Relaxed structures from a DFT study of N at the Σ7 (321)[-111] symmetric tilt grain boundary in bcc Mo

They can include metastable forms and reference structures, such as a clean host or a free molecule. Learned potentials proposed many of the starting structures, and made any amorphous part.

A periodic cell (Mo150N), relaxed in r2SCAN with the first 20 atoms held:
151
Lattice="7.2764 6.8065 0 -6.3669 6.8065 0 0 0 25.7458" pbc="T T T"
Mo -0.894 1.156 0.536
Mo -4.533 7.961 0.536
Mo -1.804 7.962 0.536
Mo 0.925 7.962 0.536
Mo 3.654 7.962 0.536
Mo -1.869 3.673 0.943
Mo 0.859 3.672 0.943
Mo 3.588 3.673 0.943
Mo -0.05 10.479 0.943
Mo 2.678 10.479 0.943
Mo 0.036 1.312 23.963
Mo -3.602 8.119 23.963
Mo -0.873 8.119 23.963
Mo 1.855 8.119 23.963
Mo 4.584 8.119 23.963
Mo -2.767 5.698 24.999
Mo -0.039 5.698 24.999
Mo 2.69 5.698 24.999
Mo 5.419 5.698 24.999
Mo 1.78 12.504 24.999
Mo -5.48 5.995 2.038
Mo -2.753 5.995 2.039
Mo -0.024 5.996 2.04
Mo 2.706 5.994 2.038
Mo 5.434 5.996 2.039
Mo -0.03 1.681 2.893
Mo -3.667 8.487 2.892
Mo -0.938 8.487 2.893
Mo 1.791 8.488 2.893
Mo 4.518 8.488 2.892
Mo -3.659 4.066 3.63
Mo -0.932 4.067 3.629
Mo 1.797 4.066 3.627
Mo -1.84 10.872 3.628
Mo 0.888 10.873 3.628
Mo -4.593 6.499 4.53
Mo -1.864 6.5 4.53
Mo 0.865 6.499 4.528
Mo 3.594 6.498 4.529
Mo 6.324 6.498 4.528
Mo -1.863 2.13 5.366
Mo 0.865 2.13 5.361
Mo -2.775 8.937 5.363
Mo -0.043 8.938 5.36
Mo 2.684 8.94 5.362
Mo 2.69 4.548 6.174
Mo -2.769 4.551 6.182
Mo -0.038 4.552 6.178
Mo -0.945 11.353 6.178
Mo 1.782 11.355 6.184
Mo -0.045 0.179 7.036
Mo -3.682 6.989 7.041
Mo -0.955 6.99 7.039
Mo 1.776 6.992 7.034
Mo 4.501 6.988 7.029
Mo -0.955 2.613 7.889
Mo 1.765 2.608 7.895
Mo -1.864 9.41 7.896
Mo 0.864 9.414 7.904
Mo 3.593 9.418 7.905
Mo -4.585 5.022 8.692
Mo -1.856 5.02 8.692
Mo 0.87 5.029 8.676
Mo 3.599 5.017 8.676
Mo -0.044 11.82 8.688
Mo -5.501 7.468 9.545
Mo -0.04 7.482 9.549
Mo 5.407 7.475 9.536
Mo -2.776 7.481 9.561
Mo 2.682 7.469 9.55
Mo -2.795 3.068 10.479
Mo -0.035 3.077 10.498
Mo 2.729 3.063 10.451
Mo -0.939 9.86 10.508
Mo 1.783 9.867 10.505
Mo 4.448 5.423 11.082
Mo -3.704 5.482 11.1
Mo -0.974 5.494 11.091
Mo 1.754 5.468 11.089
Mo 0.848 12.247 11.092
Mo 6.208 7.745 12.018
Mo -1.832 7.913 12.116
Mo 0.899 7.921 12.103
Mo 3.597 7.899 12.107
Mo -4.619 7.99 12.128
N 0.042 2.537 12.471
Mo 5.4 5.632 13.422
Mo -2.756 5.701 13.416
Mo 2.7 5.701 13.427
Mo -0.011 5.752 13.442
Mo 1.783 12.518 13.418
Mo -1.718 3.152 13.752
Mo -2.668 9.958 13.792
Mo 0.07 9.955 13.789
Mo 2.781 9.989 13.784
Mo 1.037 3.247 14.037
Mo 6.395 7.617 14.938
Mo -1.791 7.653 14.933
Mo 0.951 7.658 14.923
Mo 3.684 7.664 14.904
Mo -4.496 7.636 14.952
Mo -3.606 5.136 15.77
Mo 4.577 5.143 15.787
Mo -0.882 5.153 15.783
Mo 1.866 5.183 15.821
Mo 0.939 11.947 15.773
Mo 0.031 2.762 16.529
Mo -0.887 9.565 16.519
Mo 1.845 9.569 16.513
Mo 4.574 9.569 16.492
Mo 2.774 2.76 16.565
Mo -5.414 7.122 17.427
Mo -2.687 7.123 17.43
Mo 0.036 7.135 17.427
Mo 2.773 7.138 17.419
Mo 5.5 7.132 17.409
Mo 2.766 11.485 18.249
Mo -1.784 4.679 18.255
Mo 0.946 4.689 18.264
Mo 3.685 4.687 18.266
Mo 0.038 11.488 18.254
Mo -0.886 2.261 19.071
Mo 1.845 2.261 19.08
Mo -1.789 9.066 19.084
Mo 0.935 9.067 19.071
Mo 3.666 9.066 19.07
Mo -3.611 6.619 19.933
Mo -0.883 6.62 19.934
Mo 1.847 6.623 19.934
Mo 4.575 6.623 19.932
Mo 0.935 13.426 19.928
Mo -2.705 4.189 20.797
Mo 0.025 4.188 20.802
Mo 2.754 4.188 20.802
Mo -0.881 10.995 20.801
Mo 1.846 10.994 20.797
Mo 0.923 1.776 21.581
Mo -2.714 8.583 21.581
Mo 0.016 8.584 21.58
Mo 2.742 8.584 21.578
Mo 5.472 8.584 21.578
Mo -4.541 6.108 22.44
Mo -1.812 6.108 22.442
Mo 0.918 6.109 22.441
Mo 3.647 6.11 22.439
Mo 6.376 6.109 22.44
Mo -0.912 3.729 23.41
Mo 1.817 3.73 23.414
Mo -1.822 10.537 23.412
Mo 0.907 10.536 23.412
Mo 3.635 10.535 23.411

A periodic cell (Mo149N), relaxed in r2SCAN with the first 20 atoms held:
150
Lattice="7.2764 6.8065 0 -6.3669 6.8065 0 0 0 25.7458" pbc="T T T"
Mo -0.894 1.156 0.536
Mo -4.533 7.961 0.536
Mo -1.804 7.962 0.536
Mo 0.925 7.962 0.536
Mo 3.654 7.962 0.536
Mo -1.869 3.673 0.943
Mo 0.859 3.672 0.943
Mo 3.588 3.673 0.943
Mo -0.05 10.479 0.943
Mo 2.678 10.479 0.943
Mo 0.036 1.312 23.963
Mo -3.602 8.119 23.963
Mo -0.873 8.119 23.963
Mo 1.855 8.119 23.963
Mo 4.584 8.119 23.963
Mo -2.767 5.698 24.999
Mo -0.039 5.698 24.999
Mo 2.69 5.698 24.999
Mo 5.419 5.698 24.999
Mo 1.78 12.504 24.999
Mo -2.742 5.997 2.048
Mo -5.473 5.999 2.053
Mo -0.014 5.998 2.054
Mo 2.713 5.998 2.053
Mo 5.441 5.998 2.053
Mo -0.019 1.688 2.908
Mo -3.657 8.493 2.91
Mo -0.927 8.492 2.908
Mo 1.803 8.491 2.908
Mo 4.531 8.491 2.908
Mo -3.643 4.073 3.649
Mo -0.913 4.072 3.65
Mo 1.814 4.074 3.656
Mo -1.827 10.879 3.653
Mo 0.902 10.878 3.652
Mo -4.573 6.508 4.552
Mo -1.843 6.508 4.557
Mo 0.885 6.505 4.559
Mo 3.613 6.507 4.559
Mo 6.339 6.507 4.555
Mo -1.843 2.144 5.393
Mo 0.885 2.145 5.396
Mo -2.753 8.95 5.395
Mo -0.023 8.946 5.392
Mo 2.706 8.944 5.393
Mo -2.737 4.557 6.212
Mo -0.008 4.564 6.223
Mo 2.712 4.562 6.227
Mo -0.93 11.368 6.222
Mo 1.805 11.364 6.207
Mo -0.02 0.201 7.07
Mo -3.657 7.001 7.066
Mo -0.92 6.996 7.074
Mo 1.809 6.995 7.086
Mo 4.531 7.002 7.082
Mo -1.837 9.425 7.946
Mo 0.899 9.424 7.936
Mo 3.621 9.425 7.941
Mo -0.924 2.632 7.951
Mo 1.798 2.636 7.955
Mo -4.557 5.037 8.714
Mo -1.819 5.034 8.731
Mo -0.015 11.844 8.727
Mo 0.922 5.033 8.789
Mo 3.602 5.041 8.774
Mo -5.462 7.51 9.58
Mo -2.736 7.5 9.571
Mo 0.014 7.468 9.597
Mo 2.723 7.483 9.627
Mo 5.455 7.52 9.599
Mo -0.925 9.889 10.508
Mo 1.841 9.887 10.517
Mo -2.719 3.085 10.56
Mo 0.009 3.121 10.592
Mo 2.715 3.094 10.593
Mo -3.684 5.49 11.102
Mo -0.943 5.521 11.114
Mo 4.525 5.458 11.148
Mo 0.863 12.274 11.111
Mo 1.914 5.504 11.477
Mo -0.869 1.116 12.121
Mo -4.532 7.892 12.101
Mo 0.833 8.046 12.079
Mo 3.655 7.833 12.183
Mo -1.821 7.933 12.152
N 2.038 6.81 13.217
Mo 0.116 5.631 13.409
Mo -2.717 5.658 13.408
Mo 5.399 5.716 13.425
Mo 1.795 12.5 13.414
Mo -2.697 10.059 13.624
Mo -1.775 3.16 13.786
Mo 0.965 3.171 13.765
Mo 0.032 9.999 13.819
Mo 2.752 10.019 13.793
Mo 3.622 7.561 14.819
Mo -1.799 7.635 14.887
Mo 0.937 7.646 14.891
Mo 6.395 7.646 14.91
Mo -4.511 7.651 14.89
Mo -3.61 5.133 15.748
Mo -0.879 5.129 15.747
Mo 1.876 5.098 15.669
Mo 4.54 5.142 15.727
Mo 0.923 11.953 15.757
Mo 0.004 2.746 16.483
Mo 2.738 2.762 16.459
Mo 1.842 9.547 16.48
Mo 4.546 9.539 16.471
Mo -0.898 9.551 16.473
Mo -5.423 7.119 17.391
Mo -2.699 7.117 17.385
Mo 0.032 7.11 17.381
Mo 2.745 7.105 17.365
Mo 5.472 7.124 17.378
Mo -1.793 4.672 18.222
Mo 0.946 4.668 18.201
Mo 3.662 4.672 18.213
Mo 0.02 11.479 18.215
Mo 2.755 11.476 18.222
Mo -0.897 2.253 19.038
Mo 1.835 2.254 19.04
Mo -1.804 9.056 19.039
Mo 0.922 9.054 19.04
Mo 3.649 9.054 19.037
Mo -3.62 6.613 19.907
Mo -0.888 6.605 19.902
Mo 1.839 6.612 19.895
Mo 4.562 6.613 19.899
Mo 0.925 13.421 19.901
Mo -2.71 4.18 20.772
Mo 0.018 4.182 20.774
Mo 2.746 4.182 20.767
Mo -0.892 10.988 20.771
Mo 1.835 10.987 20.772
Mo 0.916 1.77 21.56
Mo -2.719 8.576 21.557
Mo 0.008 8.574 21.558
Mo 2.735 8.575 21.558
Mo 5.465 8.575 21.56
Mo -4.545 6.107 22.426
Mo -1.816 6.106 22.425
Mo 0.912 6.104 22.423
Mo 3.64 6.107 22.421
Mo 6.37 6.108 22.423
Mo -0.915 3.728 23.393
Mo 1.814 3.73 23.392
Mo -1.827 10.536 23.39
Mo 0.902 10.536 23.393
Mo 3.631 10.534 23.392

A slab (Mo150N), relaxed in r2SCAN with the first 20 atoms held:
151
Lattice="7.2764 6.8065 0 -6.3669 6.8065 0 0 0 37.22" pbc="T T F"
Mo 0.014 1.483 17.141
Mo -3.624 8.29 17.141
Mo -0.895 8.29 17.141
Mo 1.833 8.29 17.141
Mo 4.562 8.29 17.141
Mo -2.746 5.765 18.059
Mo -0.018 5.765 18.059
Mo 2.711 5.765 18.059
Mo 5.44 5.765 18.059
Mo 1.801 12.571 18.059
Mo -0.871 1.008 19.441
Mo -4.51 7.814 19.441
Mo -1.781 7.814 19.441
Mo 0.948 7.814 19.441
Mo 3.676 7.814 19.441
Mo -1.858 3.556 19.504
Mo 0.871 3.555 19.504
Mo 3.599 3.556 19.504
Mo -0.039 10.362 19.504
Mo 2.69 10.362 19.504
Mo -2.734 5.775 6.503
Mo -0.006 5.775 6.503
Mo 2.723 5.775 6.503
Mo 5.452 5.775 6.503
Mo 1.813 12.581 6.503
Mo -1.853 3.375 7.245
Mo 0.876 3.375 7.245
Mo 3.605 3.375 7.245
Mo -0.033 10.182 7.245
Mo 2.695 10.182 7.245
Mo -4.537 7.758 7.954
Mo -1.808 7.758 7.954
Mo 0.92 7.758 7.954
Mo 3.649 7.758 7.954
Mo 6.378 7.758 7.954
Mo -3.6 5.329 8.82
Mo -0.872 5.329 8.82
Mo 1.857 5.329 8.82
Mo 4.586 5.329 8.82
Mo 0.947 12.135 8.82
Mo -2.687 2.898 9.653
Mo 0.041 2.898 9.653
Mo 2.77 2.898 9.653
Mo -0.868 9.704 9.653
Mo 1.861 9.704 9.653
Mo -5.423 7.271 10.5
Mo -2.695 7.271 10.5
Mo 0.034 7.271 10.501
Mo 2.762 7.271 10.5
Mo 5.491 7.271 10.501
Mo -1.807 4.832 11.369
Mo 0.922 4.832 11.369
Mo 3.65 4.832 11.369
Mo 0.012 11.638 11.369
Mo 2.741 11.638 11.369
Mo -0.898 2.402 12.2
Mo 1.83 2.402 12.2
Mo -1.808 9.209 12.2
Mo 0.921 9.209 12.2
Mo 3.649 9.209 12.2
Mo -3.63 6.78 13.039
Mo -0.901 6.78 13.039
Mo 1.827 6.78 13.039
Mo 4.556 6.78 13.039
Mo 0.918 13.586 13.039
Mo -2.714 4.348 13.891
Mo 0.015 4.348 13.891
Mo 2.743 4.348 13.891
Mo -0.895 11.154 13.891
Mo 1.834 11.154 13.891
Mo 0.92 1.928 14.705
Mo -2.718 8.734 14.705
Mo 0.01 8.735 14.705
Mo 2.739 8.734 14.705
Mo 5.468 8.734 14.705
Mo -4.546 6.285 15.542
Mo -1.817 6.285 15.542
Mo 0.912 6.285 15.542
Mo 3.64 6.285 15.542
Mo 6.369 6.285 15.542
Mo -0.895 3.864 16.473
Mo 1.834 3.864 16.473
Mo -1.804 10.671 16.474
Mo 0.924 10.671 16.473
Mo 3.653 10.671 16.474
Mo -2.75 5.812 20.864
Mo -0.022 5.811 20.867
Mo 2.708 5.811 20.866
Mo 5.436 5.811 20.867
Mo 1.797 12.619 20.865
Mo 0.004 1.535 21.75
Mo -3.634 8.34 21.751
Mo -0.904 8.339 21.753
Mo 1.825 8.338 21.752
Mo 4.552 8.339 21.752
Mo -3.63 3.909 22.435
Mo -0.904 3.91 22.443
Mo 1.829 3.909 22.44
Mo -1.808 10.714 22.44
Mo 0.92 10.714 22.437
Mo -4.561 6.335 23.363
Mo -1.834 6.336 23.369
Mo 0.897 6.335 23.368
Mo 3.626 6.335 23.364
Mo 6.354 6.336 23.364
Mo -1.83 1.977 24.19
Mo 0.899 1.978 24.191
Mo -2.737 8.78 24.192
Mo -0.009 8.777 24.191
Mo 2.719 8.782 24.191
Mo -2.733 4.396 25.019
Mo -0.003 4.393 25.002
Mo 2.726 4.392 25.006
Mo -0.909 11.192 25.002
Mo 1.816 11.194 25.008
Mo -0.004 0.012 25.855
Mo -3.647 6.827 25.863
Mo -0.918 6.822 25.865
Mo 1.814 6.823 25.863
Mo 4.545 6.824 25.855
Mo -0.897 2.468 26.723
Mo 1.83 2.463 26.711
Mo -1.798 9.262 26.725
Mo 0.931 9.265 26.724
Mo 3.655 9.269 26.725
Mo -4.525 4.883 27.577
Mo -1.795 4.882 27.557
Mo 0.924 4.888 27.564
Mo 3.674 4.88 27.555
Mo 0.025 11.688 27.561
Mo -5.452 7.327 28.389
Mo -2.739 7.308 28.408
Mo 0.016 7.312 28.398
Mo 2.762 7.325 28.404
Mo 5.485 7.322 28.391
Mo 2.734 2.959 29.241
Mo -2.718 2.95 29.274
Mo -0.005 2.955 29.268
Mo -0.891 9.728 29.291
Mo 1.836 9.754 29.275
Mo 1.847 5.337 29.951
Mo 4.527 5.346 29.977
Mo -3.705 5.392 29.957
Mo 0.846 12.162 29.981
Mo -0.928 5.409 30.059
Mo 3.655 7.749 30.72
Mo -4.658 7.8 30.735
Mo 6.335 7.761 30.718
Mo 0.889 7.66 30.75
Mo -2.048 7.854 30.801
N -0.629 6.741 31.574

A slab (Mo150N), relaxed in r2SCAN with the first 20 atoms held:
151
Lattice="7.2764 6.8065 0 -6.3669 6.8065 0 0 0 37.22" pbc="T T F"
Mo 0.014 1.483 17.141
Mo -3.624 8.29 17.141
Mo -0.895 8.29 17.141
Mo 1.833 8.29 17.141
Mo 4.562 8.29 17.141
Mo -2.746 5.765 18.059
Mo -0.018 5.765 18.059
Mo 2.711 5.765 18.059
Mo 5.44 5.765 18.059
Mo 1.801 12.571 18.059
Mo -0.871 1.008 19.441
Mo -4.51 7.814 19.441
Mo -1.781 7.814 19.441
Mo 0.948 7.814 19.441
Mo 3.676 7.814 19.441
Mo -1.858 3.556 19.504
Mo 0.871 3.555 19.504
Mo 3.599 3.556 19.504
Mo -0.039 10.362 19.504
Mo 2.69 10.362 19.504
Mo -2.734 5.774 6.503
Mo -0.006 5.774 6.503
Mo 2.723 5.774 6.503
Mo 5.452 5.774 6.503
Mo 1.813 12.581 6.503
Mo -1.852 3.375 7.245
Mo 0.876 3.375 7.245
Mo 3.605 3.375 7.245
Mo -0.033 10.181 7.245
Mo 2.696 10.181 7.245
Mo -4.537 7.757 7.955
Mo -1.808 7.757 7.955
Mo 0.921 7.757 7.955
Mo 3.649 7.757 7.955
Mo 6.378 7.757 7.955
Mo -3.6 5.328 8.82
Mo -0.872 5.328 8.82
Mo 1.857 5.328 8.82
Mo 4.586 5.328 8.82
Mo 0.947 12.135 8.82
Mo -2.687 2.897 9.653
Mo 0.042 2.897 9.653
Mo 2.77 2.897 9.653
Mo -0.868 9.704 9.653
Mo 1.861 9.704 9.653
Mo -5.423 7.271 10.501
Mo -2.695 7.271 10.501
Mo 0.034 7.271 10.501
Mo 2.763 7.271 10.501
Mo 5.491 7.271 10.501
Mo -1.807 4.832 11.369
Mo 0.922 4.832 11.369
Mo 3.651 4.832 11.369
Mo 0.012 11.638 11.369
Mo 2.741 11.638 11.369
Mo -0.898 2.402 12.2
Mo 1.83 2.402 12.2
Mo -1.808 9.209 12.2
Mo 0.921 9.209 12.2
Mo 3.649 9.209 12.2
Mo -3.63 6.78 13.039
Mo -0.901 6.78 13.039
Mo 1.827 6.78 13.039
Mo 4.556 6.78 13.039
Mo 0.918 13.586 13.039
Mo -2.714 4.347 13.892
Mo 0.015 4.348 13.891
Mo 2.744 4.347 13.892
Mo -0.895 11.154 13.892
Mo 1.834 11.154 13.892
Mo 0.92 1.928 14.705
Mo -2.718 8.734 14.705
Mo 0.01 8.734 14.705
Mo 2.739 8.734 14.705
Mo 5.468 8.734 14.705
Mo -4.545 6.285 15.542
Mo -1.817 6.285 15.543
Mo 0.912 6.285 15.543
Mo 3.641 6.285 15.543
Mo 6.37 6.285 15.542
Mo -0.895 3.864 16.473
Mo 1.834 3.864 16.473
Mo -1.804 10.671 16.474
Mo 0.924 10.67 16.474
Mo 3.653 10.671 16.474
Mo -2.749 5.81 20.865
Mo -0.02 5.809 20.863
Mo 2.707 5.811 20.866
Mo 5.435 5.81 20.868
Mo 1.796 12.617 20.864
Mo 0.005 1.53 21.75
Mo -3.635 8.336 21.751
Mo -0.905 8.336 21.753
Mo 1.824 8.336 21.753
Mo 4.552 8.336 21.753
Mo -3.631 3.906 22.434
Mo -0.902 3.907 22.443
Mo 1.83 3.907 22.442
Mo -1.809 10.713 22.44
Mo 0.919 10.712 22.438
Mo -4.561 6.329 23.364
Mo -1.832 6.33 23.363
Mo 0.895 6.332 23.369
Mo 3.623 6.333 23.368
Mo 6.353 6.333 23.366
Mo -1.829 1.97 24.189
Mo 0.897 1.974 24.189
Mo -2.739 8.775 24.191
Mo -0.011 8.778 24.192
Mo 2.715 8.777 24.194
Mo -2.73 4.387 25.018
Mo -0.002 4.387 25.003
Mo 2.722 4.388 25.008
Mo -0.914 11.193 25.003
Mo 1.815 11.191 25.008
Mo -0.003 0.011 25.859
Mo -3.646 6.826 25.852
Mo -0.919 6.816 25.861
Mo 1.807 6.817 25.867
Mo 4.537 6.82 25.862
Mo -0.893 2.459 26.727
Mo 1.838 2.458 26.714
Mo -1.803 9.261 26.714
Mo 0.918 9.266 26.722
Mo 3.653 9.258 26.717
Mo -1.812 4.879 27.541
Mo -4.527 4.874 27.575
Mo 0.924 4.884 27.584
Mo 3.665 4.884 27.561
Mo 0.018 11.694 27.567
Mo -5.437 7.311 28.393
Mo -2.715 7.3 28.399
Mo 0.007 7.316 28.407
Mo 2.739 7.336 28.43
Mo 5.476 7.315 28.402
Mo -0.014 2.943 29.239
Mo 2.736 2.936 29.252
Mo -2.734 2.951 29.265
Mo -0.908 9.746 29.271
Mo 1.822 9.785 29.253
Mo 1.865 5.314 30.012
Mo -3.683 5.374 29.983
Mo 4.515 5.36 29.984
Mo 0.858 12.171 29.99
Mo -0.925 5.371 30.055
Mo -4.58 7.783 30.727
Mo -1.961 7.828 30.733
Mo 3.609 7.798 30.71
Mo 6.364 7.762 30.701
Mo 0.802 7.739 30.814
N 0.449 5.929 31.368

A slab (Mo150N), relaxed in r2SCAN with the first 20 atoms held:
151
Lattice="7.2764 6.8065 0 -6.3669 6.8065 0 0 0 37.22" pbc="T T F"
Mo 0.014 1.483 17.141
Mo -3.624 8.29 17.141
Mo -0.895 8.29 17.141
Mo 1.833 8.29 17.141
Mo 4.562 8.29 17.141
Mo -2.746 5.765 18.059
Mo -0.018 5.765 18.059
Mo 2.711 5.765 18.059
Mo 5.44 5.765 18.059
Mo 1.801 12.571 18.059
Mo -0.871 1.008 19.441
Mo -4.51 7.814 19.441
Mo -1.781 7.814 19.441
Mo 0.948 7.814 19.441
Mo 3.676 7.814 19.441
Mo -1.858 3.556 19.504
Mo 0.871 3.555 19.504
Mo 3.599 3.556 19.504
Mo -0.039 10.362 19.504
Mo 2.69 10.362 19.504
Mo -2.734 5.771 6.503
Mo -0.005 5.771 6.503
Mo 2.724 5.771 6.503
Mo 5.452 5.771 6.503
Mo 1.814 12.578 6.503
Mo -1.852 3.372 7.245
Mo 0.877 3.372 7.245
Mo 3.606 3.372 7.245
Mo -0.033 10.178 7.245
Mo 2.696 10.178 7.245
Mo -4.536 7.754 7.954
Mo -1.807 7.754 7.954
Mo 0.921 7.754 7.954
Mo 3.65 7.754 7.954
Mo 6.379 7.754 7.954
Mo -3.6 5.326 8.82
Mo -0.871 5.326 8.82
Mo 1.858 5.326 8.82
Mo 4.586 5.326 8.82
Mo 0.948 12.132 8.82
Mo -2.686 2.895 9.653
Mo 0.042 2.895 9.653
Mo 2.771 2.895 9.653
Mo -0.867 9.701 9.653
Mo 1.861 9.701 9.653
Mo -5.423 7.268 10.5
Mo -2.694 7.268 10.5
Mo 0.034 7.268 10.5
Mo 2.763 7.268 10.5
Mo 5.492 7.268 10.5
Mo -1.806 4.83 11.369
Mo 0.923 4.83 11.369
Mo 3.651 4.83 11.369
Mo 0.013 11.636 11.369
Mo 2.742 11.636 11.369
Mo -0.898 2.4 12.2
Mo 1.831 2.4 12.2
Mo -1.808 9.207 12.2
Mo 0.921 9.207 12.2
Mo 3.65 9.207 12.2
Mo -3.63 6.778 13.039
Mo -0.901 6.778 13.039
Mo 1.828 6.778 13.039
Mo 4.556 6.778 13.039
Mo 0.918 13.585 13.039
Mo -2.713 4.346 13.892
Mo 0.015 4.346 13.892
Mo 2.744 4.346 13.892
Mo -0.894 11.153 13.891
Mo 1.834 11.153 13.891
Mo 0.92 1.927 14.705
Mo -2.718 8.733 14.705
Mo 0.011 8.733 14.704
Mo 2.74 8.733 14.705
Mo 5.468 8.733 14.705
Mo -4.545 6.284 15.542
Mo -1.817 6.284 15.542
Mo 0.912 6.284 15.543
Mo 3.64 6.284 15.543
Mo 6.369 6.284 15.543
Mo -0.895 3.864 16.474
Mo 1.834 3.864 16.474
Mo -1.804 10.67 16.473
Mo 0.925 10.67 16.473
Mo 3.653 10.671 16.474
Mo -2.751 5.809 20.867
Mo -0.022 5.81 20.866
Mo 2.707 5.811 20.866
Mo 5.436 5.81 20.864
Mo 1.797 12.617 20.867
Mo 1.823 8.338 21.75
Mo 0.003 1.532 21.754
Mo -3.635 8.337 21.752
Mo -0.906 8.337 21.752
Mo 4.552 8.338 21.75
Mo -3.629 3.906 22.442
Mo -0.901 3.905 22.443
Mo 1.827 3.905 22.439
Mo -1.811 10.712 22.438
Mo 0.918 10.714 22.438
Mo -4.564 6.332 23.368
Mo -1.836 6.332 23.365
Mo 0.894 6.331 23.362
Mo 3.623 6.332 23.36
Mo 6.352 6.333 23.367
Mo -1.829 1.971 24.198
Mo 0.897 1.969 24.196
Mo -2.745 8.775 24.192
Mo -0.01 8.777 24.185
Mo 2.72 8.778 24.19
Mo -2.732 4.386 25.009
Mo -0.005 4.384 25.01
Mo 2.722 4.383 25.005
Mo -0.914 11.192 25
Mo 1.814 11.196 25.006
Mo -0.011 0.012 25.865
Mo -3.647 6.816 25.87
Mo -0.916 6.814 25.856
Mo 1.814 6.819 25.851
Mo 4.541 6.817 25.863
Mo 1.815 2.45 26.73
Mo -0.891 2.457 26.74
Mo -1.806 9.26 26.712
Mo 0.923 9.266 26.714
Mo 3.652 9.266 26.726
Mo 3.665 4.872 27.545
Mo -4.517 4.887 27.565
Mo -1.786 4.867 27.569
Mo 0.936 4.883 27.559
Mo 0.029 11.69 27.569
Mo -5.454 7.313 28.412
Mo -2.708 7.31 28.401
Mo 0.015 7.311 28.385
Mo 2.73 7.303 28.39
Mo 5.43 7.316 28.392
Mo 2.771 2.935 29.23
Mo -0.897 9.745 29.26
Mo 1.807 9.744 29.251
Mo 4.523 9.733 29.272
Mo 0.008 2.935 29.425
Mo -3.664 5.348 29.979
Mo 4.492 5.331 29.959
Mo -0.959 5.38 29.972
Mo 1.768 5.362 29.951
Mo 0.872 12.172 29.965
Mo -4.541 7.847 30.737
Mo -1.797 7.775 30.729
Mo 0.879 7.753 30.713
Mo 3.518 7.731 30.751
Mo 6.11 7.677 30.813
N 0.284 2.058 31.296
